Relaxed structures from a DFT study of these cases:
- tetrakis(dimethylamido)titanium adsorbed on a full inhibitor layer of bis(dimethylamino)dimethylsilane (bound by SiMe2(NMe2)2 + H* → SiC4H12N* + C2H7N; 2.0 per nm²) on amorphous TiO2 with 4.1 OH per nm²
- the reaction O-H* + Ti(NMe2)4 → O-Ti(NMe2)3* + HNMe2 (Ti(NMe2)4 = tetrakis(dimethylamido)titanium) at a full inhibitor layer of bis(dimethylamino)dimethylsilane (bound by SiMe2(NMe2)2 + H* → SiC4H12N* + C2H7N; 2.0 per nm²) on amorphous TiO2 with 4.1 OH per nm²
- the reaction O-[C4H12NSi]* + Ti(NMe2)4 → O-Ti(NMe2)3* + [C4H12NSi]NMe2* (Ti(NMe2)4 = tetrakis(dimethylamido)titanium) at a full inhibitor layer of bis(dimethylamino)dimethylsilane (bound by SiMe2(NMe2)2 + H* → SiC4H12N* + C2H7N; 2.0 per nm²) on amorphous TiO2 with 4.1 OH per nm²
- tetrakis(dimethylamido)titanium adsorbed on a full inhibitor layer of bis(dimethylamino)dimethylsilane (bound by SiMe2(NMe2)2 + H* → SiC4H12N* + C2H7N; 2.0 per nm²), less one molecule per cell, on amorphous TiO2 with 4.1 OH per nm²
- the reaction O-H* + Ti(NMe2)4 → O-Ti(NMe2)3* + HNMe2 (Ti(NMe2)4 = tetrakis(dimethylamido)titanium) at a full inhibitor layer of bis(dimethylamino)dimethylsilane (bound by SiMe2(NMe2)2 + H* → SiC4H12N* + C2H7N; 2.0 per nm²), less one molecule per cell, on amorphous TiO2 with 4.1 OH per nm²
- the reaction O-[C4H12NSi]* + Ti(NMe2)4 → O-Ti(NMe2)3* + [C4H12NSi]NMe2* (Ti(NMe2)4 = tetrakis(dimethylamido)titanium) at a full inhibitor layer of bis(dimethylamino)dimethylsilane (bound by SiMe2(NMe2)2 + H* → SiC4H12N* + C2H7N; 2.0 per nm²), less one molecule per cell, on amorphous TiO2 with 4.1 OH per nm²

They can include metastable forms and reference structures, such as a clean host or a free molecule. Learned potentials proposed many of the starting structures, and made any amorphous part.

A slab (C8H28N2O75Si2Ti36), relaxed in r2SCAN+rVV10 with the first 47 atoms held:
151
Lattice="13 0 0 -6.5 11.2583 0 0 0 27.5" pbc="T T F"
O 7.145 3.862 6
O -3.152 5.491 6.403
O 4.19 3.112 6.476
O 3.922 0.177 6.751
Ti 8.773 4.061 6.781
O -2.293 8.465 6.923
O 9.6 2.466 7.042
Ti 5.65 3.967 7.069
Ti -2.344 6.75 7.476
Ti 3.905 1.723 7.724
O 5.365 5.664 7.66
Ti -2.189 10.043 7.885
O -0.652 6.258 7.987
Ti 9.406 1.253 8.396
O 8.118 4.448 8.43
O 4.618 8.38 8.356
O 4.009 11.092 8.418
O 5.609 2.754 8.466
O 7.615 0.843 8.588
O 2.293 1.978 8.579
O -0.467 9.516 8.633
O -3.709 9.711 8.83
Ti 5.281 6.845 9.042
O 4.681 0.531 9.054
O -3.212 6.684 9.059
O 7.301 7.459 9.077
O 1.489 4.777 9.332
O 6.505 10.214 9.357
Ti 4.756 9.804 9.48
Ti 6.247 1.338 9.596
Ti 8.244 5.801 9.605
Ti 0.101 5.889 9.558
Ti -5.105 9.102 9.731
O 9.809 2.031 9.945
O 3.756 6.204 9.909
Ti 1.299 1.832 10.098
Ti 0.307 9.35 10.187
O 2.165 9.78 10.227
O -0.526 1.768 10.281
O 6.402 5.481 10.282
O 0.693 7.411 10.531
Ti 2.87 4.807 10.566
O -1.097 5.112 10.661
O 4.293 3.589 10.766
O 5.373 8.192 10.752
O -0.17 11.157 10.923
O 1.778 0.325 10.963
O 6.781 2.578 11.072
Ti 10.989 1.42 11.197
O 8.896 5.029 11.153
O 1.805 3.088 11.331
O -1.363 8.973 11.316
O 4.391 10.725 11.267
Ti 5.805 4.262 11.445
O -4.414 8.734 11.417
Ti -2.458 4.942 11.828
Ti 2.674 10.127 11.951
O 10.692 3.049 12.149
O 1.955 5.509 12.109
O 8.772 0.71 12.157
Ti 1.505 7.305 12.309
Ti -2.869 8.572 12.299
O 4.687 5.597 12.369
Ti 5.081 7.515 12.37
O 3.126 8.123 12.363
O 0.948 9.333 12.427
O -2.461 6.764 12.5
Ti 2.169 0.105 12.726
Ti 7.443 1.822 12.666
Ti -0.739 10.371 12.68
O -2.7 10.566 12.75
O 6.813 7.007 12.967
O 11.928 1.2 13.101
Ti 1.857 3.438 13.195
O 6.316 3.896 13.324
O 6.243 0.746 13.464
O 5.457 8.981 13.502
O 2.155 1.68 13.564
O -5.585 10.361 13.573
O -2.225 4.753 13.783
Ti -1.468 3.003 13.879
H 0.22 5.944 13.949
O 0.487 6.875 13.876
O 0.249 3.693 13.95
O -3.78 8.213 14.022
Ti 7.313 8.38 14.002
O 3.523 10.53 14.023
Ti 5.462 10.831 13.969
O 8.365 2.593 14.121
O -1.042 9.224 14.101
O 3.219 4.053 14.243
Ti 4.764 4.955 14.194
Ti -2.987 6.442 14.381
O 4.374 6.693 14.664
H 7.083 0.345 14.984
Ti 7.46 4.144 15.045
O 8.478 5.603 14.988
O 1.475 8.85 15.328
O 10.774 2.431 15.393
Ti -0.299 8.189 15.42
H -2.894 10.409 15.404
O -1.769 6.929 15.51
O 7.854 0.327 15.582
Ti 2.724 10.061 15.609
H 2.939 0.777 15.659
O 5.848 4.645 15.69
O 6.765 8.03 15.675
O 5.919 11.133 15.665
Ti 9.043 1.872 15.783
H 1.266 2.294 16.087
Ti 5.043 7.592 16.117
C -3.322 11.091 16.147
H 2.18 5.847 16.183
H 0.016 4.771 16.317
O 4.015 9.033 16.436
O 8.158 3.195 16.534
O 9.794 0.358 16.845
H -3.695 8.559 16.81
N -4.5 10.505 16.766
H 3.961 0.02 16.895
Si 0.521 0.078 16.933
H 10.755 0.324 16.946
C 0.804 1.912 16.999
O -0.678 8.987 17.029
H -0.152 2.425 17.12
C 1.932 6.408 17.09
N 0.485 6.651 17.138
H 2.472 7.348 17.072
C -0.202 5.354 17.216
H -1.278 5.48 17.288
H 5.434 5.7 17.482
C -4.172 9.283 17.48
O 5.047 6.579 17.616
H 1.451 2.177 17.839
H -5.061 8.815 17.897
H 2.272 5.829 17.956
H 0.157 4.782 18.08
Si -0.109 7.968 18.189
H -3.463 9.492 18.292
H 5.742 9.722 18.365
H 2.077 9.127 18.502
C 6.144 10.731 18.464
H 11.81 0.125 18.738
H -2.34 7.048 18.719
C 1.279 8.745 19.143
C -1.476 7.383 19.295
H -6.158 10.737 19.305
H 0.896 9.585 19.728
H 1.733 8.033 19.838
H -1.153 6.561 19.939
H -1.804 8.201 19.941

A slab (C16H52N6O75Si2Ti37), relaxed in r2SCAN+rVV10 with the first 47 atoms held:
188
Lattice="13 0 0 -6.5 11.2583 0 0 0 30" pbc="T T F"
O 7.145 3.862 6
O -3.152 5.491 6.403
O 4.19 3.112 6.476
O 3.922 0.177 6.751
Ti 8.773 4.061 6.781
O -2.293 8.465 6.923
O 9.6 2.466 7.042
Ti 5.65 3.967 7.07
Ti -2.344 6.75 7.475
Ti 3.905 1.723 7.724
O 5.365 5.664 7.66
Ti -2.189 10.043 7.885
O -0.652 6.258 7.987
Ti 9.406 1.253 8.396
O 8.118 4.448 8.43
O 4.618 8.38 8.356
O 4.009 11.092 8.418
O 5.609 2.754 8.466
O 7.615 0.843 8.588
O 2.293 1.978 8.579
O -0.467 9.516 8.633
O -3.709 9.711 8.83
Ti 5.281 6.845 9.042
O 4.681 0.531 9.054
O -3.212 6.684 9.059
O 7.301 7.459 9.077
O 1.489 4.777 9.332
O 6.505 10.214 9.357
Ti 4.756 9.804 9.48
Ti 6.247 1.338 9.596
Ti 8.244 5.801 9.605
Ti 0.101 5.889 9.558
Ti -5.105 9.102 9.731
O 9.809 2.031 9.945
O 3.756 6.204 9.909
Ti 1.299 1.832 10.098
Ti 0.307 9.35 10.187
O 2.165 9.78 10.227
O -0.526 1.768 10.281
O 6.402 5.481 10.282
O 0.693 7.411 10.531
Ti 2.87 4.807 10.566
O -1.097 5.112 10.661
O 4.293 3.589 10.766
O 5.373 8.192 10.752
O -0.17 11.157 10.923
O 1.778 0.325 10.963
O 6.791 2.599 11.056
Ti 10.985 1.408 11.194
O 8.922 5.048 11.156
O 4.403 10.719 11.248
O 1.802 3.085 11.335
Ti 5.8 4.271 11.448
O -4.469 8.737 11.438
O -1.341 8.959 11.364
Ti -2.433 4.947 11.845
Ti 2.694 10.097 11.946
O 1.96 5.5 12.117
O 8.833 0.699 12.151
O 10.7 3.049 12.169
Ti 1.497 7.299 12.311
Ti -2.897 8.555 12.266
O 4.663 5.617 12.357
Ti 5.069 7.533 12.37
O 3.142 8.134 12.371
O 0.972 9.337 12.437
O -2.428 6.765 12.506
Ti 7.476 1.789 12.604
Ti 2.196 0.079 12.727
Ti -0.713 10.321 12.75
O -2.704 10.487 12.796
O 6.796 6.973 12.98
O 11.959 1.167 13.088
Ti 1.924 3.412 13.202
O 6.298 3.952 13.327
O 6.266 0.756 13.413
O 2.341 1.662 13.523
O 5.522 9.014 13.463
O -5.531 10.389 13.685
O -2.053 4.795 13.804
O 0.434 6.966 13.809
Ti -1.429 2.984 13.865
H 0.125 6.05 13.886
O 0.327 3.551 13.988
O -3.747 8.194 14.002
Ti 7.331 8.353 13.981
O 3.561 10.499 14.033
Ti 5.493 10.843 14.01
O 8.343 2.614 14.062
Ti 4.774 5.016 14.183
O 3.256 4.073 14.272
O -0.898 9.395 14.284
Ti -2.867 6.481 14.411
O 4.337 6.755 14.65
H 7.11 0.309 14.87
Ti 7.485 4.202 14.991
O 8.607 5.592 14.955
O 10.74 2.385 15.323
O 7.853 0.294 15.506
O 1.537 8.789 15.452
H 4.949 0.436 15.559
H 5.713 2.032 15.56
O -1.734 7.072 15.603
O 6.785 7.974 15.643
Ti 2.767 10.044 15.625
Ti 9 1.865 15.711
O 5.915 4.804 15.668
Ti -0.277 8.369 15.738
O 5.864 11.206 15.731
H 1.989 1.509 15.758
H 0.593 5.132 15.832
H 3.989 1.895 15.878
H 2.007 6.202 15.859
C 4.955 1.409 16.054
Ti 5.053 7.577 16.127
H -3.577 10.666 16.233
H -3.846 8.926 16.371
H 0.768 2.536 16.468
O 8.124 3.2 16.473
H -1.907 4.731 16.463
C 1.259 5.702 16.477
O 4.1 9.059 16.46
C 1.399 1.665 16.659
O 9.777 0.376 16.79
H 10.744 0.389 16.842
C -3.865 9.872 16.924
Si 0.356 0.192 17.071
H 1.782 5.001 17.142
O -0.579 9.467 17.103
N 0.494 6.707 17.249
H -0.846 3.631 17.324
C -1.528 4.471 17.448
N 5.226 1.268 17.465
H 2.077 1.903 17.482
H 5.318 5.677 17.481
N -5.169 10.127 17.502
O 4.938 6.557 17.626
H 2.128 8.013 17.619
H -3.102 9.802 17.706
H 5.736 3.272 17.873
H 7.505 8.092 17.926
H -2.378 4.121 18.042
H -2.741 7.319 17.964
H 4.017 2.885 18.068
C 5.036 2.495 18.21
C 1.431 7.383 18.169
Si -0.775 5.925 18.314
Ti -0.551 10.976 18.259
H 11.711 1.516 18.402
C 7.418 9.072 18.406
C 12.266 0.584 18.537
H 7.525 2.219 18.708
H 2.014 6.659 18.749
H 6.38 9.199 18.719
C -2.064 7.163 18.806
H 5.05 11.059 18.789
H 0.667 3.543 18.89
H 0.857 8.002 18.856
N 7.646 0.138 19.041
H 9.151 1.605 18.995
H 3.145 0.452 19.067
H -1.687 8.145 19.093
H 3.017 10.451 19.225
C 8.097 1.495 19.283
H 5.191 2.329 19.278
H -4.956 9.051 19.308
H -0.076 0.718 19.4
H -2.645 6.755 19.638
H 1.644 9.448 19.684
C 2.03 10.465 19.705
C 0.826 4.16 19.774
H 1.896 4.425 19.813
N -0.028 5.33 19.755
N -1.672 10.683 19.794
C 3.515 0.005 19.988
H -3.711 10.501 20.305
H 8.023 1.751 20.351
H 0.613 3.542 20.656
H 3.533 0.778 20.773
H 2.175 10.742 20.76
C 0.135 6.133 20.948
H -0.538 6.99 20.935
H -0.221 9.6 20.869
C -1.196 10.069 21.012
H 1.164 6.51 21.061
H -1.891 9.288 21.36
H -0.094 5.541 21.843
H -1.096 10.802 21.827
